Relaxed surfaces of Ta3V7Si6 (Cm)

Miller indices refer to the conventional cell with roughly a = 13.5 Å, b = 4.8 Å, c = 9.6 Å, beta = 135.0°. A slab's termination, or an adsorbate's site, needn't be the most stable one. Unless it was free, the lattice is the bulk crystal's, which may come from another functional.

A (010) slab (24 Si, 12 Ta and 28 V atoms), relaxed in RPBE:
64
Lattice="9.6654 0 0 0.0027 9.6755 0 0 0 24.7024" pbc="T T F"
Si 9.626 0.092 7.446
V 4.842 9.669 7.617
Ta 2.188 0.685 8.708
Si 6.444 1.664 8.722
Si 1.621 3.251 8.7
Si 7.986 6.368 8.653
Ta 0.667 7.514 8.743
Ta 7.474 8.95 8.713
Si 3.259 7.982 8.784
V 8.986 2.163 8.913
V 4.114 2.566 8.879
V 2.62 5.532 8.916
V 7.05 4.085 8.956
V 5.534 7.081 8.961
V 0.005 4.839 9.735
Si 4.826 4.841 9.682
V 4.834 0.005 9.886
Si 9.656 0.02 9.936
V 7.544 0.753 11.123
Si 3.239 1.494 11.148
V 0.721 2.115 11.108
Ta 2.713 4.085 11.146
Ta 6.967 5.589 11.138
Si 1.556 6.435 11.104
V 4.126 6.979 11.14
V 8.947 7.58 11.105
V 2.142 8.918 11.118
Ta 5.584 2.704 11.163
Si 8.182 3.254 11.178
Si 6.391 8.173 11.173
Si 9.657 0.043 12.326
V 0.017 4.861 12.295
V 4.848 0.023 12.408
Si 4.826 4.881 12.376
Si 1.557 3.335 13.529
Ta 0.752 7.541 13.54
Si 3.351 8.092 13.525
Ta 2.133 0.752 13.565
Si 6.387 1.597 13.598
V 8.957 2.141 13.562
V 4.113 2.742 13.597
V 6.973 4.081 13.585
V 2.712 5.591 13.58
Si 8.073 6.331 13.554
V 5.555 6.953 13.595
Ta 7.547 8.923 13.557
V 0.003 4.843 14.816
Si 4.825 4.858 14.766
V 4.836 0.002 14.967
Si 9.657 0.003 15.02
V 0.7 2.244 15.742
V 2.218 8.923 15.746
V 7.451 0.694 15.786
V 4.155 7.001 15.789
V 8.948 7.404 15.823
Si 8.091 3.144 15.918
Si 3.152 1.53 16.049
Ta 5.499 2.677 15.959
Ta 2.64 4.112 15.99
Ta 7.022 5.522 15.994
Si 1.613 6.502 15.981
Si 6.455 8.089 16.003
V 0.008 4.831 17.086
Si 4.795 4.93 17.257

A (010) slab with CO added as an adsorbate (1 C, 1 O, 24 Si, 12 Ta and 28 V atoms), relaxed in RPBE with the first 34 atoms held:
66
Lattice="9.6654 0 0 0.0027 9.6755 0 0 0 24.7024" pbc="T T F"
Si 9.626 0.092 6.196
V 4.842 9.669 6.367
Si 1.621 3.251 7.45
Si 7.986 6.368 7.403
Ta 2.188 0.685 7.458
Si 6.444 1.664 7.472
Ta 0.667 7.514 7.493
Si 3.259 7.982 7.534
Ta 7.474 8.95 7.463
V 4.114 2.566 7.629
V 8.986 2.163 7.663
V 7.05 4.085 7.706
V 2.62 5.532 7.666
V 5.534 7.081 7.711
Si 4.826 4.841 8.432
V 0.005 4.839 8.485
V 4.834 0.005 8.636
Si 9.656 0.02 8.686
V 7.544 0.753 9.873
Si 3.239 1.494 9.898
V 0.721 2.115 9.858
Ta 5.584 2.704 9.913
Si 8.182 3.254 9.928
Ta 2.713 4.085 9.896
Ta 6.967 5.589 9.888
Si 1.556 6.435 9.854
V 4.126 6.979 9.89
V 8.947 7.58 9.855
Si 6.391 8.173 9.923
V 2.142 8.918 9.868
V 0.017 4.861 11.045
Si 9.657 0.043 11.076
Si 4.826 4.881 11.126
V 4.848 0.023 11.158
Ta 2.15 0.745 12.304
V 8.928 2.144 12.268
V 4.109 2.747 12.349
Si 1.542 3.315 12.301
V 6.982 4.089 12.311
V 2.707 5.565 12.344
Si 8.072 6.345 12.296
V 5.556 6.956 12.339
Ta 0.755 7.545 12.304
Si 3.352 8.081 12.274
Ta 7.546 8.934 12.315
Si 6.382 1.604 12.356
V 0.007 4.866 13.523
Si 4.837 4.858 13.515
V 4.854 9.668 13.71
Si 0.002 0.038 13.758
Si 8.075 3.153 14.527
V 4.136 6.981 14.536
V 2.207 8.912 14.495
V 7.449 0.675 14.552
V 8.937 7.415 14.564
V 0.724 2.269 14.669
Ta 5.506 2.682 14.719
Si 6.437 8.069 14.745
Si 3.18 1.514 14.767
Ta 2.652 4.089 14.75
Ta 7.032 5.515 14.755
Si 1.584 6.475 14.765
V 9.637 4.811 15.912
Si 4.802 4.928 16.004
C 0.552 2.878 16.465
O 0.326 3.536 17.504

A (010) slab with CO added as an adsorbate (1 C, 1 O, 24 Si, 12 Ta and 28 V atoms), relaxed in RPBE with the first 34 atoms held:
66
Lattice="9.6654 0 0 0.0027 9.6755 0 0 0 24.7024" pbc="T T F"
Si 9.626 0.092 6.196
V 4.842 9.669 6.367
Si 1.621 3.251 7.45
Si 7.986 6.368 7.403
Ta 2.188 0.685 7.458
Si 6.444 1.664 7.472
Ta 0.667 7.514 7.493
Si 3.259 7.982 7.534
Ta 7.474 8.95 7.463
V 4.114 2.566 7.629
V 8.986 2.163 7.663
V 7.05 4.085 7.706
V 2.62 5.532 7.666
V 5.534 7.081 7.711
Si 4.826 4.841 8.432
V 0.005 4.839 8.485
V 4.834 0.005 8.636
Si 9.656 0.02 8.686
V 7.544 0.753 9.873
Si 3.239 1.494 9.898
V 0.721 2.115 9.858
Ta 5.584 2.704 9.913
Si 8.182 3.254 9.928
Ta 2.713 4.085 9.896
Ta 6.967 5.589 9.888
Si 1.556 6.435 9.854
V 4.126 6.979 9.89
V 8.947 7.58 9.855
Si 6.391 8.173 9.923
V 2.142 8.918 9.868
V 0.017 4.861 11.045
Si 9.657 0.043 11.076
Si 4.826 4.881 11.126
V 4.848 0.023 11.158
Ta 2.131 0.751 12.31
Si 6.395 1.602 12.347
V 8.97 2.15 12.314
V 4.117 2.732 12.346
Si 1.573 3.337 12.308
V 6.975 4.084 12.331
V 2.708 5.601 12.328
Si 8.07 6.334 12.294
V 5.548 6.948 12.348
Ta 0.746 7.537 12.286
Si 3.345 8.09 12.263
Ta 7.543 8.923 12.304
Si 4.799 4.844 13.528
V 9.653 4.842 13.531
V 4.843 9.666 13.699
Si 9.658 0.006 13.755
V 7.461 0.699 14.535
V 0.709 2.22 14.523
V 4.148 6.998 14.53
V 2.207 8.908 14.494
V 8.927 7.433 14.574
Ta 5.501 2.681 14.705
Si 8.1 3.154 14.674
Ta 7.017 5.537 14.719
Si 1.577 6.48 14.7
Si 3.176 1.502 14.782
Si 6.441 8.098 14.757
Ta 2.614 4.067 14.906
V 9.585 4.839 15.936
Si 4.825 4.949 16.004
C 1.607 3.958 16.686
O 0.823 4.073 17.648
